Relaxed structures: Pm-3m NbIr3(110) on I41/amd ScVO4(101)

3 cells of NbIr3(110) on 2 of ScVO4(101), with [1-11] along [010]; the film is strained by +0.6% and −4.2% in the plane and +1.4% along its normal. The learned potential PET-MAD placed the film on the substrate, for up to three pairs of terminations. DFT then relaxed up to 6 Å on each side of the interface, with the rest of the substrate held and the rest of the film rigid, and the same atoms of each slab alone.

The interface (45 Ir, 15 Nb, 64 O, 16 Sc and 16 V atoms), relaxed in r2SCAN+rVV10:
156
Lattice="-4.0377 5.4402 0 -7.3299 -5.4402 0 0 0 44.8" pbc="T T F"
O -7.446 -3.023 7.01
O -9.096 -0.81 7.013
O -3.412 -0.81 7.013
O -5.799 2.417 7.01
Sc -6.025 -4.469 7.255
Sc -4.379 0.971 7.255
O -6.094 -0.301 7.524
O -0.411 -0.301 7.524
O -8.496 2.129 7.708
O -2.812 2.129 7.708
V -8.761 -2.283 7.778
V -3.078 -2.283 7.778
V -5.992 -0.227 9.17
V -0.309 -0.227 9.17
O -6.231 -4.625 9.261
O -4.585 0.815 9.261
O -8.622 -2.18 9.509
O -2.938 -2.18 9.509
O -5.814 -1.741 9.922
O -7.388 0.384 9.924
O -1.704 0.384 9.924
O -4.168 3.7 9.922
Sc -4.721 -3.502 10.235
Sc -3.075 1.938 10.235
Sc -7.65 -1.459 11.337
Sc -1.967 -1.459 11.337
O -6.631 -3.28 11.708
O -9.098 0.042 11.708
O -3.414 0.042 11.708
O -4.985 2.161 11.708
O -3.779 -2.805 11.938
O -2.133 2.635 11.938
O -6.151 -0.347 12.425
O -0.468 -0.347 12.425
V -6.429 -4.772 12.491
V -4.783 0.668 12.491
V -9.271 -2.663 13.626
V -3.587 -2.663 13.626
O -7.903 -1.647 13.692
O -2.219 -1.647 13.692
O -6.237 -4.629 14.179
O -4.591 0.811 14.179
O -4.955 -2.048 14.437
O -7.433 1.29 14.437
O -1.75 1.29 14.437
O -3.309 3.392 14.437
Sc -6.429 -0.553 14.761
Sc -0.746 -0.553 14.761
Sc -5.234 -3.884 15.896
Sc -3.587 1.556 15.896
O -6.707 -2.389 16.22
O -8.267 -0.288 16.22
O -2.583 -0.288 16.22
O -5.061 3.051 16.22
O -7.071 -5.248 16.478
O -5.425 0.192 16.478
O -3.76 -2.79 16.965
V -8.075 -1.775 17.031
V -2.392 -1.775 17.031
O -2.114 2.65 16.965
V -6.88 -5.106 18.166
O -5.511 -4.091 18.232
V -5.234 0.334 18.166
O -3.865 1.35 18.232
O -7.905 -1.69 18.733
O -6.262 3.773 18.743
O -6.636 0.897 18.937
O -3.381 4.279 18.942
O -5.036 -1.169 18.952
O -0.947 0.891 19.001
Sc -8.037 2.442 19.266
Sc -2.401 2.431 19.252
Sc -6.775 -1.014 20.328
Sc -5.216 4.538 20.438
O -5.728 -2.857 20.63
O -4.189 2.684 20.723
O -8.237 0.44 20.895
O -8.824 -2.461 21.039
O -2.69 0.515 20.956
O -7.1 3.046 21.124
O -10.96 0.181 21.429
O -5.436 0.293 21.353
V -9.574 1.179 21.581
V -4.044 1.264 21.647
O -6.941 -1.491 22.449
V -8.426 -2.332 22.669
O -5.418 4.242 22.685
V -2.852 -2.099 22.779
O -5.453 -4.04 23.328
O -4.156 -1.2 23.411
Sc -5.968 -0.034 23.362
O -4.242 1.506 23.39
O -8.333 -3.873 23.518
O -9.575 -1.379 23.488
Sc -11.164 -0.158 23.567
O -6.832 1.831 23.779
Nb -8.665 1.687 25.259
Ir -8.555 -1.038 25.439
Nb -4.934 1.823 25.369
Nb -8.559 -3.718 25.533
Ir -4.843 -1.037 25.533
Ir -5.168 4.423 25.629
Ir -10.554 0.412 26.592
Ir -6.797 0.363 26.73
Ir -6.656 -2.371 26.794
Ir -3.049 0.375 26.799
Ir -3.15 3.087 26.756
Ir -6.953 3.045 26.855
Ir -8.501 -3.744 28.225
Nb -8.621 -1.004 28.16
Nb -4.853 -1.01 28.221
Ir -8.765 1.68 28.191
Ir -4.976 1.721 28.198
Nb -5.075 4.436 28.239
Ir -6.68 -2.381 29.593
Ir -10.583 0.348 29.61
Ir -6.807 0.35 29.6
Ir -3.016 0.351 29.609
Ir -6.935 3.065 29.605
Ir -3.132 3.067 29.605
Nb -8.51 -3.737 30.996
Ir -8.634 -1.017 30.996
Ir -4.845 -1.017 30.996
Nb -8.759 1.703 30.996
Nb -4.97 1.703 30.996
Ir -5.094 4.423 30.996
Ir -6.678 -2.377 32.389
Ir -10.591 0.343 32.389
Ir -6.802 0.343 32.389
Ir -3.013 0.343 32.389
Ir -6.926 3.063 32.389
Ir -3.137 3.063 32.389
Ir -8.511 -3.736 33.76
Nb -8.635 -1.016 33.795
Nb -4.846 -1.016 33.795
Ir -8.759 1.704 33.76
Ir -4.97 1.704 33.76
Nb -5.094 4.425 33.795
Ir -6.677 -2.382 35.147
Ir -10.59 0.347 35.145
Ir -6.801 0.347 35.145
Ir -3.011 0.347 35.145
Ir -6.926 3.058 35.147
Ir -3.137 3.058 35.147
Ir -8.631 -1.015 36.51
Ir -4.842 -1.015 36.51
Ir -5.09 4.426 36.51
Nb -8.511 -3.735 36.633
Nb -8.76 1.705 36.633
Nb -4.971 1.705 36.633
Ir -6.688 -2.382 37.819
Ir -10.578 0.351 37.82
Ir -6.789 0.351 37.82
Ir -2.999 0.351 37.82
Ir -6.936 3.058 37.819
Ir -3.147 3.058 37.819

The strained slab of Pm-3m NbIr3(110) alone (45 Ir and 15 Nb atoms), relaxed in r2SCAN+rVV10:
60
Lattice="-4.0377 5.4402 0 -7.3299 -5.4402 0 0 0 25.6" pbc="T T F"
Ir -8.643 -1.027 6.635
Ir -4.854 -1.027 6.635
Ir -5.103 4.414 6.635
Nb -8.519 -3.747 6.669
Nb -8.768 1.694 6.669
Nb -4.978 1.694 6.669
Ir -6.679 -2.389 7.826
Ir -10.607 0.336 7.827
Ir -6.818 0.336 7.827
Ir -3.029 0.336 7.827
Ir -6.928 3.051 7.826
Ir -3.139 3.051 7.826
Ir -8.519 -3.746 9.274
Nb -8.643 -1.026 9.343
Nb -4.854 -1.026 9.343
Ir -8.768 1.694 9.274
Ir -4.978 1.694 9.274
Nb -5.103 4.414 9.343
Ir -6.694 -2.39 10.715
Ir -10.593 0.337 10.715
Ir -6.804 0.337 10.715
Ir -3.015 0.337 10.715
Ir -6.942 3.05 10.715
Ir -3.153 3.05 10.715
Nb -8.519 -3.746 12.115
Ir -8.643 -1.026 12.115
Ir -4.854 -1.026 12.115
Nb -8.768 1.694 12.115
Nb -4.978 1.694 12.115
Ir -5.103 4.414 12.115
Ir -6.687 -2.386 13.508
Ir -10.6 0.334 13.508
Ir -6.811 0.334 13.508
Ir -3.022 0.334 13.508
Ir -6.935 3.054 13.508
Ir -3.146 3.054 13.508
Ir -8.52 -3.745 14.879
Nb -8.644 -1.025 14.914
Nb -4.854 -1.025 14.914
Ir -8.768 1.695 14.879
Ir -4.979 1.695 14.879
Nb -5.103 4.415 14.914
Ir -6.686 -2.392 16.266
Ir -10.598 0.337 16.264
Ir -6.809 0.337 16.264
Ir -3.02 0.337 16.264
Ir -6.935 3.049 16.266
Ir -3.146 3.049 16.266
Ir -8.64 -1.024 17.629
Ir -4.851 -1.024 17.629
Ir -5.099 4.416 17.629
Nb -8.52 -3.744 17.752
Nb -8.769 1.696 17.752
Nb -4.98 1.696 17.752
Ir -6.696 -2.391 18.938
Ir -10.587 0.342 18.939
Ir -6.797 0.342 18.939
Ir -3.008 0.342 18.939
Ir -6.945 3.049 18.938
Ir -3.156 3.049 18.938

The interface (45 Ir, 15 Nb, 64 O, 16 Sc and 16 V atoms), relaxed in r2SCAN+rVV10:
156
Lattice="-4.0377 5.4402 0 -7.3299 -5.4402 0 0 0 44.8" pbc="T T F"
O -7.446 -3.023 6.939
O -9.096 -0.81 6.942
O -3.412 -0.81 6.942
O -5.799 2.417 6.939
Sc -6.025 -4.469 7.184
Sc -4.379 0.971 7.184
O -6.094 -0.301 7.454
O -0.411 -0.301 7.454
O -8.496 2.129 7.638
O -2.812 2.129 7.638
V -8.761 -2.283 7.707
V -3.078 -2.283 7.707
V -5.992 -0.227 9.099
V -0.309 -0.227 9.099
O -6.231 -4.625 9.19
O -4.585 0.815 9.19
O -8.622 -2.18 9.439
O -2.938 -2.18 9.439
O -5.814 -1.741 9.852
O -7.388 0.384 9.853
O -1.704 0.384 9.853
O -4.168 3.7 9.852
Sc -4.721 -3.502 10.164
Sc -3.075 1.938 10.164
Sc -7.65 -1.459 11.267
Sc -1.967 -1.459 11.267
O -6.631 -3.28 11.637
O -9.098 0.042 11.637
O -3.414 0.042 11.637
O -4.985 2.161 11.637
O -3.779 -2.805 11.867
O -2.133 2.635 11.867
V -6.429 -4.772 12.42
O -6.151 -0.347 12.354
O -0.468 -0.347 12.354
V -4.783 0.668 12.42
V -9.271 -2.663 13.555
V -3.587 -2.663 13.555
O -7.903 -1.647 13.621
O -2.219 -1.647 13.621
O -6.237 -4.629 14.108
O -4.591 0.811 14.108
O -4.955 -2.048 14.367
O -7.433 1.29 14.367
O -1.75 1.29 14.367
O -3.309 3.392 14.367
Sc -6.429 -0.553 14.691
Sc -0.746 -0.553 14.691
Sc -5.234 -3.884 15.826
Sc -3.587 1.556 15.826
O -6.707 -2.389 16.15
O -8.267 -0.288 16.15
O -2.583 -0.288 16.15
O -5.061 3.051 16.15
O -7.071 -5.248 16.408
O -5.425 0.192 16.408
O -3.76 -2.79 16.895
O -2.114 2.65 16.895
V -8.075 -1.775 16.961
V -2.392 -1.775 16.961
V -6.88 -5.106 18.096
V -5.234 0.334 18.096
O -5.511 -4.091 18.162
O -3.865 1.35 18.162
O -7.931 -1.668 18.677
O -6.275 3.778 18.66
O -5.056 -1.156 18.889
O -6.612 0.933 18.89
O -0.952 0.933 18.869
O -3.407 4.258 18.857
Sc -4.036 -2.995 19.208
Sc -2.376 2.453 19.321
Sc -6.872 -0.87 20.253
Sc -5.277 4.479 20.334
O -5.873 -2.672 20.664
O -8.295 0.614 20.682
O -4.183 2.676 20.695
O -2.621 0.61 20.825
O -3.125 -2.309 20.972
O -8.64 -2.169 21.183
O -11.083 0.19 21.201
V -5.677 -4.2 21.396
O -5.426 0.195 21.467
V -4.02 1.223 21.593
O -5.49 4.163 22.58
V -6.925 3.228 22.659
V -8.644 -2.16 22.912
O -5.63 -4.13 23.052
Sc -0.045 0.005 23.253
O -3.952 1.423 23.315
O -7.271 -1.2 23.401
O -4.103 -1.316 23.478
O -6.841 1.705 23.489
O -8.356 -3.707 23.637
O -10.084 -1.514 23.629
Sc -5.642 0.045 23.611
Ir -7.285 -3.9 25.53
Ir -3.574 -1.259 25.508
Ir -7.327 -1.232 25.532
Ir -7.442 1.509 25.505
Ir -3.734 1.465 25.454
Ir -3.713 4.126 25.538
Nb -1.748 0.116 26.733
Nb -9.272 0.116 26.762
Nb -5.514 0.124 26.788
Ir -5.631 2.856 26.848
Ir -9.172 -2.618 26.908
Ir -5.395 -2.619 26.87
Ir -7.221 -3.979 28.24
Ir -7.338 -1.244 28.237
Ir -3.553 -1.247 28.225
Ir -7.469 1.477 28.232
Ir -3.685 1.469 28.22
Ir -3.803 4.201 28.23
Nb -9.178 -2.607 29.582
Nb -5.389 -2.61 29.58
Ir -9.296 0.108 29.612
Ir -5.51 0.114 29.613
Ir -1.729 0.117 29.614
Nb -5.634 2.838 29.572
Ir -7.221 -3.967 30.998
Ir -7.345 -1.247 30.998
Ir -3.556 -1.247 30.998
Ir -7.469 1.473 30.998
Ir -3.68 1.473 30.998
Ir -3.804 4.193 30.998
Ir -9.177 -2.607 32.391
Ir -5.388 -2.607 32.391
Nb -9.302 0.113 32.391
Nb -5.512 0.113 32.391
Nb -1.723 0.113 32.391
Ir -5.637 2.833 32.391
Ir -7.221 -3.974 33.779
Ir -7.343 -1.245 33.783
Ir -3.554 -1.245 33.783
Ir -7.47 1.466 33.779
Ir -3.681 1.466 33.779
Ir -3.802 4.195 33.783
Nb -9.177 -2.608 35.169
Nb -5.387 -2.608 35.169
Ir -9.302 0.11 35.203
Ir -5.512 0.11 35.203
Ir -1.723 0.11 35.203
Nb -5.636 2.832 35.169
Ir -7.217 -3.981 36.623
Ir -7.347 -1.239 36.619
Ir -3.558 -1.239 36.619
Ir -7.466 1.459 36.623
Ir -3.677 1.459 36.623
Ir -3.807 4.201 36.619
Ir -9.175 -2.612 37.821
Ir -5.386 -2.612 37.821
Nb -9.3 0.114 37.843
Nb -5.511 0.114 37.843
Nb -1.721 0.114 37.843
Ir -5.635 2.828 37.821

The strained slab of Pm-3m NbIr3(110) alone (45 Ir and 15 Nb atoms), relaxed in r2SCAN+rVV10:
60
Lattice="-4.0377 5.4402 0 -7.3299 -5.4402 0 0 0 25.6" pbc="T T F"
Ir -7.263 -3.994 6.653
Ir -7.347 -1.235 6.653
Ir -3.557 -1.235 6.653
Ir -7.512 1.447 6.653
Ir -3.723 1.447 6.653
Ir -3.806 4.205 6.653
Ir -9.2 -2.614 7.935
Ir -5.41 -2.614 7.935
Nb -9.324 0.106 7.864
Nb -5.535 0.106 7.864
Nb -1.745 0.106 7.864
Ir -5.659 2.826 7.935
Ir -7.237 -3.973 9.348
Ir -7.373 -1.255 9.348
Ir -3.584 -1.255 9.348
Ir -7.486 1.467 9.348
Ir -3.696 1.467 9.348
Ir -3.832 4.185 9.348
Nb -9.2 -2.614 10.684
Nb -5.41 -2.614 10.684
Ir -9.324 0.106 10.721
Ir -5.535 0.106 10.721
Ir -1.745 0.106 10.721
Nb -5.659 2.826 10.684
Ir -7.243 -3.974 12.092
Ir -7.367 -1.254 12.092
Ir -3.578 -1.254 12.092
Ir -7.491 1.466 12.092
Ir -3.702 1.466 12.092
Ir -3.826 4.186 12.092
Ir -9.2 -2.614 13.485
Ir -5.41 -2.614 13.485
Nb -9.324 0.106 13.485
Nb -5.535 0.106 13.485
Nb -1.745 0.106 13.485
Ir -5.659 2.826 13.485
Ir -7.244 -3.981 14.873
Ir -7.365 -1.252 14.877
Ir -3.576 -1.252 14.877
Ir -7.492 1.459 14.873
Ir -3.703 1.459 14.873
Ir -3.825 4.188 14.877
Nb -9.199 -2.615 16.263
Nb -5.41 -2.615 16.263
Ir -9.324 0.104 16.297
Ir -5.535 0.104 16.297
Ir -1.746 0.104 16.297
Nb -5.658 2.825 16.263
Ir -7.24 -3.988 17.717
Ir -7.37 -1.246 17.713
Ir -3.58 -1.246 17.713
Ir -7.488 1.452 17.717
Ir -3.699 1.452 17.717
Ir -3.829 4.194 17.713
Ir -9.198 -2.619 18.915
Ir -5.408 -2.619 18.915
Nb -9.322 0.107 18.937
Nb -5.533 0.107 18.937
Nb -1.744 0.107 18.937
Ir -5.657 2.821 18.915
